Relaxed structures: CdSn2Cl6

In CdSn2Cl6, a fraction x of the Sn atoms was replaced by Pb. Every composition used one cell of 9 atoms with 2 of these sites, and the atoms and the lattice relaxed.

CdSn2Cl6 (P-31m), relaxed in LDA (GPAW):
{"group": "P-31m", "cell": {"a": 6.814, "c": 5.844}, "sites": [["Cd", "1a", 0, 0, 0], ["Cl", "6k", 0, 0.3233, 0.7675], ["Sn", "2d", "1/3", "2/3", 0.5]]}

CdSnPbCl6 (P312), relaxed in LDA (GPAW):
{"group": "P312", "cell": {"a": 6.87, "c": 5.837}, "sites": [["Cd", "1a", 0, 0, 0], ["Cl", "6l", 0.3241, 0.0057, 0.7685], ["Pb", "1d", "1/3", "2/3", 0.5], ["Sn", "1f", "2/3", "1/3", 0.5]]}

CdPb2Cl6 (P-31m), relaxed in LDA (SIESTA):
{"group": "P-31m", "cell": {"a": 7.042, "c": 5.574}, "sites": [["Cd", "1a", 0, 0, 0], ["Cl", "6k", 0, 0.3235, 0.7783], ["Pb", "2d", "1/3", "2/3", 0.5]]}
